Relaxed structures from a DFT study of these cases:
- an O vacancy with 2 N in place of 2 O beside it near the interface of amorphous HfO2 on amorphous InGaZn4O7
- an O vacancy near the interface of amorphous HfO2 on amorphous InGaZn4O7

They can include metastable forms and reference structures, such as a clean host or a free molecule. Learned potentials proposed many of the starting structures, and made any amorphous part.

A periodic cell (Ga11Hf40In11N2O154Zn44, charge +3, net moment 3 μB), relaxed in r2SCAN:
262
Lattice="11 0 0 0 11 0 0 0 26.5684" pbc="T T T"
O 4.357 8.557 0.244
O 10.934 7.069 0.531
O 2.938 6.43 0.684
O 9.711 9.451 0.832
In 1.425 2.45 0.87
O 6.724 8.926 1.006
Zn 7.323 7.068 1.136
Zn 0.172 10.718 1.06
O 6.161 5.499 1.321
Zn 5.889 1.768 1.48
O 1.226 4.421 1.491
Zn 2.829 8.297 1.537
O 1.842 9.902 1.59
In 7.993 10.467 1.583
O 5.145 10.955 1.558
O 10.832 1.513 2.034
Zn 4.413 5.979 2.006
Zn 3.298 0.017 2.22
O 7.8 1.419 2.228
Zn 10.159 7.88 2.169
O 2.606 1.822 2.499
O 5.386 3.208 2.628
Zn 5.514 9.103 2.618
O 8.872 4.104 2.696
Zn 6.905 4.343 2.724
Ga 9.277 2.338 2.77
O 8.41 7.236 2.793
O 4.226 7.746 2.954
Zn 1.449 5.146 3.228
O 3.43 5.367 3.624
O 7.032 9.967 3.617
Zn 0.953 1.8 3.732
O 0.094 6.5 3.666
In 3.702 3.177 3.776
O 10.215 9.165 3.919
In 9.026 5.696 4.139
O 3.977 10.546 4.061
Zn 8.191 8.671 4.449
Zn 5.762 0.196 4.476
O 9.912 1.871 4.52
O 1.675 3.482 4.463
O 7.067 4.878 4.642
O 2.162 8.355 4.605
Ga 3.563 6.994 4.671
Zn 10.098 10.934 4.722
Ga 0.376 7.962 4.778
O 1.229 0.291 5.138
O 5.017 2.036 5.074
Ga 2.703 10.025 5.215
Zn 6.348 3.355 5.5
O 8.242 7.205 5.697
O 4.994 7.364 5.812
Zn 0.996 4.67 5.899
O 10.007 4.964 5.898
Zn 9.517 3.061 6.112
Zn 6.502 6.139 6.109
O 8.875 10.431 6.142
O 2.336 6.076 6.17
O 5.952 10.812 6.486
O 0.071 7.981 6.604
Ga 1.149 1.369 6.67
Zn 4.653 1.338 6.832
O 7.729 2.426 6.779
O 5.338 4.484 6.896
Zn 5.261 8.95 6.891
Ga 7.647 0.509 6.971
O 0.4 3.002 6.982
O 3.209 9.505 6.957
In 9.439 6.595 7.347
O 2.822 1.167 7.426
Zn 3.687 5.321 7.384
Zn 10.155 9.613 7.394
Zn 1.91 7.689 7.536
O 0.112 0.323 7.805
O 7.585 5.587 8.014
In 6.561 3.688 8.463
Ga 2.587 10.532 8.517
O 5.189 2.055 8.594
Zn 0.65 3.985 8.712
O 3.387 6.871 8.666
O 6.121 8.373 8.677
O 7.652 0.268 8.783
O 10.749 5.699 8.755
O 9.359 8.446 8.786
O 2.602 4.181 8.881
O 1.478 9.096 8.981
Zn 3.278 2.401 9.25
Ga 0.203 1.091 9.497
Zn 4.283 8.368 9.535
Zn 5.738 0.484 9.563
In 6.724 6.523 9.684
O 4.123 10.316 9.671
O 1.999 0.861 9.864
In 7.715 9.392 9.883
O 10.764 2.786 9.981
O 5.354 4.959 10.094
In 10.91 9.085 10.343
In 3.301 5.58 10.355
O 10.021 0.129 10.471
Zn 8.216 1.342 10.536
O 7.339 3.112 10.479
Ga 10.293 6.012 10.483
O 8.47 6.078 10.864
O 6.842 0 11.129
O 3.888 2.259 11.167
O 0.507 7.207 11.218
O 3.777 7.506 11.343
O 6.623 7.922 11.304
Zn 5.529 3.351 11.404
O 9.113 9.013 11.497
In 3.304 0.151 11.583
Zn 8.371 4.304 11.675
N 10.481 4.604 11.831
Zn 10.605 2.649 11.952
O 1.502 10.045 12.011
Zn 2.125 8.219 12.066
O 2.44 4.933 12.166
Zn 9.434 10.708 12.374
Zn 2.598 2.896 12.523
Ga 5.183 8.107 12.455
O 9.021 1.621 12.568
Zn 8.184 7.673 12.554
O 4.61 9.832 12.705
Zn 0.783 5.798 12.934
Zn 6.31 10.844 12.984
O 0.887 1.979 13.249
O 5.024 4.057 13.175
O 3.549 1.054 13.582
O 8.033 4.16 13.591
O 6.375 1.722 13.653
Zn 0.995 10.978 13.717
N 9.341 6.82 13.837
O 5.646 6.939 13.809
O 1.566 7.509 13.768
Zn 3.498 5.233 13.858
O 7.211 9.293 13.9
Zn 6.365 5.121 14.024
Ga 8.147 2.299 14.088
O 10.155 10.086 14.072
Zn 10.708 8.151 14.231
O 2.798 3.4 14.488
Hf 4.701 2.421 14.615
O 0.24 4.918 14.597
Zn 3.928 10.562 14.83
Hf 0.813 3.015 15.105
O 1.961 10.179 15.236
Hf 9.276 5.244 15.268
O 4.374 8.731 15.301
O 9.583 3.171 15.358
Hf 8.483 10.068 15.366
O 8.141 1.081 15.592
O 3.086 6.065 15.576
Hf 6.298 7.875 15.584
Hf 2.471 8.025 15.606
O 7.225 5.771 15.693
O 8.479 8.036 15.941
O 5.071 3.994 15.973
O 4.865 0.992 16.087
O 0.201 1.35 16.135
O 0.432 8.229 16.134
O 6.682 9.762 16.487
O 1.846 3.401 16.838
O 9.725 10.123 16.921
Hf 3.374 4.649 17.025
Hf 0.884 10.513 17.025
Hf 9.235 1.984 17.168
O 9.757 5.896 17.153
O 5.386 6.941 17.191
Hf 9.924 7.924 17.44
O 7.87 3.53 17.521
Hf 6.52 4.971 17.479
O 2.609 8.726 17.52
Hf 5.942 0.245 17.581
O 2.131 0.685 17.99
O 10.448 3.439 18.076
O 2.932 6.09 18.354
O 7.795 0.774 18.485
O 10.487 0.923 18.485
Hf 1.103 2.279 18.528
O 4.895 4.256 18.483
Hf 4.076 7.8 18.523
O 0.124 9.325 18.678
O 4.912 9.893 18.67
O 8.514 8.611 18.763
O 7.627 5.935 18.86
Hf 9.426 4.904 19.145
O 5.325 1.546 19.226
O 2.382 3.721 19.317
O 0.4 6.862 19.39
Hf 9.408 10.458 19.456
O 5.607 7.453 19.892
Hf 4.244 3.236 20.136
Hf 1.808 5.562 20.133
O 8.632 3.394 20.22
Hf 7.659 7.615 20.303
Hf 1.074 8.667 20.326
O 2.902 7.54 20.44
O 2.458 10.221 20.396
Hf 4.385 10.875 20.385
Hf 7.215 1.86 20.476
O 0.769 1.951 20.554
O 10.906 4.574 20.65
O 8.994 0.932 20.836
O 8.981 6.268 20.934
O 10.983 10.301 21.014
O 3.447 1.548 21.111
O 5.976 3.414 21.114
O 8.602 9.312 21.106
O 3.637 4.995 21.203
O 6.239 0.279 21.293
Hf 10.101 2.582 21.496
Hf 4.722 7.344 21.721
Hf 1.654 0.566 21.803
O 4.605 9.439 21.851
O 10.982 7.954 22.049
O 6.7 8.059 22.207
O 1.411 5.921 22.255
Hf 10.222 5.811 22.455
O 7.767 2.394 22.603
O 5.83 5.864 22.632
Hf 9.826 9.796 22.727
O 10.889 1.096 22.882
Hf 6.329 10.042 22.897
O 1.793 3.309 23.021
Hf 6.568 4.026 23.024
O 1.794 9.658 22.951
O 10.281 3.831 23.099
Hf 3.023 4.721 23.178
O 3.528 7.167 23.343
O 8.288 5.406 23.501
Hf 1.502 7.681 23.491
O 8.181 10.765 23.464
O 4.647 3.46 23.652
O 2.359 0.983 23.761
O 8.834 8.188 23.758
Hf 7.118 7.042 24.098
O 5.662 0.529 24.198
Hf 0.582 2.412 24.45
O 10.941 6.644 24.46
Hf 7.779 1.397 24.642
O 5.871 8.771 24.581
O 10.842 9.554 24.608
Hf 4.03 1.879 24.894
Zn 9.167 4.049 24.877
O 2.454 5.65 24.9
O 9.565 1.989 25.02
O 7.21 3.457 24.969
Hf 1.849 10.392 24.96
O 5.582 6.025 25.241
O 2.19 8.391 25.282
Hf 3.917 7.135 25.508
O 2.396 2.854 25.639
Hf 9.85 8.064 25.617
O 10.986 4.034 25.693
O 3.643 10.999 25.781
O 8.143 7.04 25.928
O 0.812 0.807 26.032
Hf 5.491 10.119 26.173
O 7.284 0.248 26.257
Zn 5.923 4.344 26.27
O 5.144 2.54 26.393
Hf 1.077 5.58 26.426

A periodic cell (Ga11Hf40In11N2O154Zn44, charge +1, net moment 1 μB), relaxed in r2SCAN:
262
Lattice="11 0 0 0 11 0 0 0 26.5684" pbc="T T T"
O 4.356 8.545 0.237
O 10.932 7.065 0.529
O 2.936 6.422 0.681
O 9.71 9.447 0.828
In 1.414 2.452 0.868
O 6.727 8.927 0.999
Zn 7.325 7.07 1.135
Zn 0.165 10.717 1.061
O 6.159 5.508 1.313
Zn 5.872 1.768 1.489
O 1.218 4.424 1.49
Zn 2.833 8.295 1.539
O 5.136 10.957 1.545
O 1.844 9.9 1.56
In 7.99 10.462 1.585
O 10.822 1.516 2.028
Zn 4.418 5.977 2.011
Zn 3.292 0.02 2.212
O 7.797 1.418 2.222
Zn 10.156 7.876 2.171
O 2.595 1.825 2.496
O 5.362 3.222 2.607
Zn 5.516 9.105 2.619
O 8.86 4.107 2.704
Zn 6.888 4.349 2.731
Ga 9.268 2.343 2.772
O 8.41 7.242 2.791
O 4.224 7.748 2.952
Zn 1.448 5.152 3.229
O 3.428 5.374 3.625
O 7.028 9.973 3.616
Zn 0.949 1.814 3.73
O 0.096 6.511 3.655
In 3.702 3.179 3.777
O 10.224 9.177 3.911
O 3.979 10.552 4.045
In 9.008 5.71 4.147
Zn 5.76 0.203 4.484
O 9.916 1.878 4.515
O 1.675 3.494 4.455
Zn 8.195 8.704 4.483
O 7.047 4.892 4.647
O 2.166 8.364 4.604
Ga 3.564 6.995 4.684
Zn 10.109 10.943 4.719
Ga 0.379 7.965 4.774
O 1.236 0.298 5.124
O 5.016 2.041 5.074
Ga 2.713 10.034 5.21
Zn 6.342 3.368 5.52
O 8.255 7.218 5.695
O 5.006 7.378 5.805
Zn 0.993 4.683 5.909
O 10.001 4.97 5.885
Zn 9.517 3.07 6.119
Zn 6.498 6.144 6.132
O 8.848 10.428 6.104
O 2.343 6.084 6.167
O 5.955 10.826 6.485
O 0.068 7.982 6.593
Ga 1.145 1.379 6.66
Zn 4.66 1.359 6.843
O 7.731 2.432 6.769
O 5.3 4.459 6.907
Zn 5.265 8.959 6.905
O 3.249 9.531 6.94
Ga 7.651 0.518 6.978
O 0.407 3.017 6.957
O 2.82 1.181 7.406
Zn 3.663 5.311 7.42
In 9.427 6.596 7.37
Zn 10.151 9.626 7.356
Zn 1.899 7.695 7.545
O 0.061 0.35 7.753
O 7.536 5.605 7.96
In 6.541 3.711 8.494
Ga 2.616 10.556 8.504
O 5.178 2.065 8.609
Zn 0.602 3.943 8.735
O 10.739 5.676 8.73
O 3.373 6.89 8.669
O 6.113 8.397 8.689
O 9.319 8.479 8.729
O 7.655 0.292 8.788
O 2.566 4.194 8.899
O 1.46 9.155 8.9
Zn 3.267 2.426 9.277
Ga 0.187 1.05 9.477
Zn 5.756 0.508 9.582
Zn 4.281 8.381 9.556
In 6.713 6.537 9.671
O 4.133 10.337 9.671
O 1.994 0.874 9.842
O 10.677 2.716 9.929
In 7.721 9.413 9.91
O 5.316 4.987 10.071
In 10.873 9.028 10.252
O 10.029 0.048 10.431
In 3.244 5.618 10.378
O 7.345 3.175 10.505
Ga 10.386 5.9 10.524
Zn 8.244 1.411 10.576
O 8.491 6.139 10.743
O 0.605 7.236 11.026
O 6.87 0.026 11.137
O 3.885 2.274 11.182
O 3.775 7.542 11.349
O 6.629 7.921 11.324
Zn 5.541 3.392 11.401
O 9.123 8.984 11.511
In 3.299 0.171 11.589
Zn 8.483 4.377 11.742
Zn 10.679 2.773 11.933
N 10.458 4.678 11.941
O 1.535 10.065 12.043
Zn 2.06 8.19 12.052
O 2.466 4.967 12.208
Zn 9.489 10.699 12.344
Zn 8.313 7.441 12.367
O 9.075 1.617 12.545
Ga 5.193 8.124 12.465
Zn 2.607 2.957 12.552
O 4.614 9.855 12.707
Zn 6.318 10.845 12.984
Zn 0.674 5.718 13.063
O 5.034 4.053 13.17
O 0.915 2.01 13.29
O 3.562 1.086 13.595
O 6.398 1.712 13.638
Zn 1.004 0.006 13.712
O 7.992 4.146 13.674
Zn 3.538 5.308 13.823
N 9.407 6.708 13.772
O 5.581 6.927 13.822
O 1.523 7.494 13.77
O 7.123 9.325 13.987
Ga 8.177 2.288 14.06
Zn 6.353 5.122 14.068
O 10.146 10.092 14.082
Zn 10.654 8.14 14.212
Hf 4.738 2.43 14.594
O 2.848 3.452 14.556
Zn 3.939 10.576 14.816
O 0.331 4.931 14.886
Hf 0.86 3.02 15.155
Hf 9.302 5.196 15.242
O 1.965 10.204 15.244
O 9.621 3.119 15.316
O 4.362 8.752 15.32
Hf 8.472 10.087 15.355
O 8.124 1.093 15.603
O 3.119 6.11 15.559
Hf 6.307 7.895 15.561
Hf 2.45 8.047 15.573
O 7.242 5.834 15.711
O 5.146 4.017 15.948
O 8.496 8.074 15.92
O 4.883 1.006 16.088
O 0.409 8.281 16.127
O 0.222 1.356 16.205
O 6.692 9.75 16.546
O 1.945 3.331 16.899
Hf 3.412 4.652 16.939
O 9.69 10.179 16.956
Hf 0.868 10.495 17.023
Hf 9.252 1.98 17.156
O 9.715 5.915 17.175
O 5.382 6.933 17.188
Hf 9.889 7.927 17.408
O 7.924 3.57 17.497
Hf 6.531 4.987 17.46
O 2.583 8.688 17.519
Hf 5.933 0.236 17.582
O 2.112 0.628 18.041
O 10.486 3.453 18.049
O 2.939 6.034 18.346
O 7.776 0.786 18.503
O 10.457 0.95 18.537
Hf 1.109 2.253 18.544
O 4.89 4.23 18.452
Hf 4.061 7.772 18.5
O 0.102 9.312 18.678
O 4.883 9.885 18.667
O 8.497 8.595 18.759
O 7.604 5.913 18.89
Hf 9.421 4.89 19.118
O 5.312 1.536 19.236
O 2.354 3.674 19.417
O 0.414 6.842 19.41
Hf 9.394 10.45 19.442
O 5.598 7.453 19.885
Hf 4.245 3.225 20.117
Hf 1.817 5.541 20.129
O 8.635 3.358 20.191
Hf 7.651 7.599 20.297
Hf 1.065 8.646 20.314
O 2.901 7.523 20.428
O 2.453 10.195 20.415
Hf 4.374 10.856 20.385
Hf 7.21 1.839 20.468
O 0.755 1.928 20.579
O 10.886 4.559 20.655
O 8.977 0.899 20.859
O 8.984 6.26 20.927
O 10.982 10.284 21.014
O 3.442 1.529 21.116
O 5.976 3.397 21.115
O 8.601 9.294 21.102
O 3.663 5.011 21.204
O 6.231 0.262 21.293
Hf 10.082 2.561 21.495
Hf 4.716 7.321 21.707
Hf 1.649 0.548 21.806
O 4.601 9.421 21.855
O 10.981 7.942 22.052
O 6.695 8.045 22.203
O 1.414 5.908 22.253
Hf 10.23 5.789 22.43
O 7.782 2.394 22.6
O 5.835 5.851 22.627
Hf 9.818 9.794 22.719
O 10.88 1.073 22.893
Hf 6.322 10.027 22.898
O 1.804 3.306 23.031
Hf 6.57 4.015 23.019
O 1.798 9.646 22.967
O 10.287 3.811 23.1
Hf 3.035 4.717 23.173
O 3.528 7.157 23.341
O 8.295 5.397 23.488
Hf 1.499 7.669 23.49
O 8.173 10.76 23.462
O 4.65 3.448 23.649
O 2.345 0.975 23.767
O 8.826 8.19 23.759
Hf 7.119 7.031 24.093
O 5.66 0.523 24.192
Hf 0.583 2.4 24.445
O 10.942 6.634 24.462
Hf 7.777 1.391 24.642
O 5.873 8.759 24.581
O 10.836 9.545 24.607
Hf 4.029 1.867 24.893
Zn 9.171 4.044 24.869
O 2.459 5.636 24.898
O 9.562 1.982 25.023
O 7.211 3.454 24.965
Hf 1.844 10.379 24.969
O 5.578 6.012 25.228
O 2.182 8.373 25.285
Hf 3.919 7.125 25.506
O 2.397 2.841 25.643
Hf 9.846 8.054 25.613
O 10.99 4.025 25.694
O 3.644 10.985 25.77
O 8.148 7.018 25.919
O 0.805 0.802 26.032
Hf 5.496 10.107 26.184
O 7.29 0.241 26.251
Zn 5.924 4.339 26.276
O 5.144 2.533 26.382
Hf 1.077 5.58 26.421

A periodic cell (Ga11Hf40In11N2O154Zn44, charge +2), relaxed in r2SCAN:
262
Lattice="11 0 0 0 11 0 0 0 26.5684" pbc="T T T"
O 4.371 8.518 0.229
O 10.939 7.05 0.518
O 2.941 6.409 0.666
O 9.714 9.434 0.823
In 1.393 2.452 0.87
O 6.726 8.931 1.016
Zn 7.318 7.072 1.127
Zn 0.162 10.714 1.064
O 6.148 5.511 1.3
Zn 5.857 1.768 1.505
O 1.216 4.428 1.493
Zn 2.829 8.294 1.504
O 1.845 9.899 1.55
O 5.119 10.954 1.541
In 8 10.465 1.583
O 10.808 1.516 2.044
Zn 4.413 5.99 2.014
Zn 3.277 0.029 2.22
O 7.794 1.425 2.212
Zn 10.16 7.873 2.159
O 2.569 1.835 2.513
O 5.355 3.229 2.62
Zn 5.507 9.124 2.623
O 8.851 4.126 2.713
Zn 6.879 4.365 2.724
Ga 9.255 2.36 2.776
O 8.407 7.259 2.787
O 4.203 7.774 2.949
Zn 1.433 5.181 3.223
O 3.412 5.404 3.63
O 7.011 10 3.625
O 0.089 6.555 3.659
Zn 0.93 1.84 3.753
In 3.679 3.204 3.773
O 10.197 9.226 3.917
O 3.952 10.602 4.067
In 9 5.736 4.152
Zn 8.184 8.714 4.449
Zn 5.744 0.233 4.493
O 9.897 1.93 4.536
O 1.653 3.526 4.473
O 7.035 4.93 4.641
O 2.143 8.423 4.637
Ga 3.542 7.044 4.672
Zn 10.077 10.988 4.736
Ga 0.352 8.018 4.781
O 4.996 2.078 5.083
O 1.193 0.353 5.203
Ga 2.683 10.099 5.235
Zn 6.311 3.413 5.501
O 8.239 7.26 5.695
O 4.979 7.421 5.809
Zn 0.983 4.736 5.907
O 9.99 5.035 5.911
Zn 9.501 3.133 6.132
Zn 6.485 6.195 6.11
O 2.321 6.144 6.166
O 8.865 10.502 6.162
O 5.949 10.882 6.499
O 0.041 8.045 6.607
Ga 1.09 1.463 6.725
Zn 4.636 1.405 6.849
O 7.712 2.496 6.797
O 5.279 4.506 6.898
Zn 5.251 9.017 6.882
Ga 7.644 0.574 7.006
O 0.388 3.124 7.027
O 3.243 9.602 6.962
O 2.79 1.258 7.431
Zn 3.658 5.385 7.393
In 9.41 6.667 7.384
Zn 10.187 9.735 7.409
Zn 1.899 7.791 7.507
O 10.962 0.554 7.877
O 7.508 5.662 7.945
In 6.546 3.746 8.453
Ga 2.583 10.648 8.514
O 5.16 2.12 8.615
O 3.348 6.968 8.653
O 6.084 8.459 8.686
O 7.615 0.345 8.819
Zn 0.599 4.088 8.772
O 9.304 8.558 8.753
O 1.375 9.281 8.822
O 2.561 4.268 8.9
O 10.621 5.729 8.856
Zn 3.25 2.494 9.278
Zn 4.251 8.448 9.539
Zn 5.726 0.558 9.588
Ga 0.17 1.269 9.61
In 6.645 6.59 9.632
O 4.093 10.392 9.689
O 1.97 0.956 9.871
In 7.688 9.453 9.911
O 5.288 5.029 10.075
O 10.823 2.972 10.214
In 10.861 9.177 10.245
In 3.23 5.685 10.353
O 9.995 0.195 10.478
O 7.33 3.192 10.492
Zn 8.191 1.417 10.63
Ga 10.285 6.123 10.62
O 8.386 6.134 10.722
O 0.613 7.37 10.958
O 6.825 0.036 11.162
O 3.882 2.293 11.176
Zn 5.506 3.412 11.346
O 3.72 7.594 11.339
O 6.583 7.958 11.32
O 9.108 9.038 11.52
In 3.294 0.212 11.59
Zn 8.307 4.434 11.739
O 1.506 10.149 12.041
Zn 2.01 8.271 12.054
Zn 10.546 3.027 12.158
O 2.518 4.957 12.208
N 10.229 5.223 12.353
Zn 8.26 7.499 12.383
Zn 9.54 10.76 12.37
Ga 5.144 8.116 12.461
O 9.076 1.685 12.571
Zn 2.642 2.951 12.601
O 4.588 9.86 12.759
Zn 6.351 10.759 13.011
O 5.052 3.973 13.155
Zn 0.969 5.686 13.205
O 0.895 2.161 13.311
N 9.554 6.291 13.364
O 3.497 1.123 13.595
O 6.399 1.622 13.683
O 7.965 4.087 13.684
Zn 1.003 0.042 13.752
Zn 3.698 5.352 13.781
O 5.472 6.828 13.776
O 1.518 7.527 13.758
O 7.154 9.164 13.963
O 10.189 10.027 14.044
Ga 8.157 2.238 14.105
Zn 6.336 5.033 14.136
Zn 10.572 7.98 14.201
Hf 4.753 2.381 14.607
O 2.885 3.492 14.653
Zn 3.943 10.558 14.778
O 0.359 4.952 14.957
Hf 0.874 3.036 15.229
Hf 9.3 5.201 15.198
O 2.005 10.194 15.235
O 9.619 3.142 15.343
O 4.412 8.729 15.308
Hf 8.56 9.948 15.35
O 3.136 6.115 15.505
Hf 6.245 7.838 15.529
O 8.216 0.983 15.562
Hf 2.469 8.043 15.566
O 7.255 5.842 15.702
O 8.869 7.888 15.655
O 5.21 3.993 15.897
O 4.934 0.905 16.058
O 0.225 1.296 16.128
O 0.494 8.23 16.128
O 6.809 9.589 16.541
Hf 3.43 4.627 16.852
O 1.965 3.304 16.963
O 9.71 10.056 16.963
Hf 0.892 10.48 17.024
Hf 9.261 1.935 17.142
O 9.713 5.822 17.191
O 5.364 6.853 17.161
Hf 10.037 7.81 17.443
O 7.875 3.457 17.467
Hf 6.546 4.924 17.462
O 2.643 8.666 17.504
Hf 5.98 0.127 17.559
O 2.134 0.616 18.029
O 10.493 3.383 18.049
O 2.923 5.963 18.304
O 4.876 4.168 18.398
O 7.806 0.69 18.463
O 10.495 0.869 18.477
Hf 4.058 7.686 18.498
Hf 1.116 2.217 18.591
O 4.928 9.809 18.644
O 8.555 8.47 18.701
O 0.164 9.273 18.671
O 7.604 5.823 18.902
Hf 9.45 4.85 19.133
O 5.344 1.466 19.179
O 0.392 6.799 19.33
Hf 9.416 10.372 19.402
O 2.343 3.622 19.489
O 5.613 7.393 19.863
Hf 4.26 3.181 20.091
Hf 1.816 5.494 20.118
O 8.65 3.296 20.159
Hf 7.67 7.539 20.274
Hf 1.086 8.608 20.32
Hf 4.385 10.808 20.349
Hf 7.223 1.777 20.425
O 2.905 7.467 20.398
O 2.462 10.152 20.397
O 0.727 1.873 20.59
O 10.898 4.527 20.656
O 8.985 0.83 20.814
O 8.988 6.206 20.936
O 8.637 9.224 21.041
O 10.998 10.238 21.006
O 3.452 1.483 21.074
O 5.987 3.329 21.093
O 3.691 4.987 21.183
O 6.226 0.23 21.279
Hf 10.05 2.505 21.519
Hf 4.739 7.263 21.689
Hf 1.656 0.505 21.803
O 4.604 9.373 21.818
O 0.002 7.893 22.036
O 1.431 5.871 22.238
O 6.706 8.018 22.188
Hf 10.238 5.755 22.447
O 7.841 2.363 22.562
O 5.874 5.806 22.602
Hf 9.818 9.746 22.699
O 10.881 1.025 22.893
Hf 6.286 9.998 22.895
O 1.823 3.27 23.025
Hf 6.589 3.964 22.998
O 1.814 9.609 22.955
O 10.306 3.774 23.103
Hf 3.051 4.684 23.157
O 3.55 7.127 23.323
O 8.162 10.703 23.426
O 8.31 5.352 23.504
Hf 1.521 7.633 23.483
O 4.665 3.414 23.632
O 8.855 8.13 23.726
O 2.349 0.944 23.76
Hf 7.134 6.999 24.074
O 5.665 0.504 24.184
Hf 0.596 2.369 24.44
O 10.96 6.6 24.46
Hf 7.793 1.341 24.625
O 5.872 8.729 24.575
O 10.838 9.518 24.586
Hf 4.033 1.849 24.897
O 7.209 3.394 24.94
Zn 9.178 3.997 24.874
O 2.473 5.613 24.88
O 9.572 1.945 25.015
Hf 1.847 10.353 24.966
O 5.592 5.979 25.205
O 2.195 8.347 25.275
Hf 3.939 7.1 25.491
O 2.4 2.814 25.645
Hf 9.855 8.033 25.604
O 0.001 3.99 25.702
O 3.651 10.959 25.759
O 8.143 7.027 25.911
O 0.81 0.779 26.03
O 7.303 0.21 26.236
Hf 5.5 10.087 26.187
Zn 5.926 4.318 26.263
O 5.142 2.52 26.388
Hf 1.087 5.565 26.407
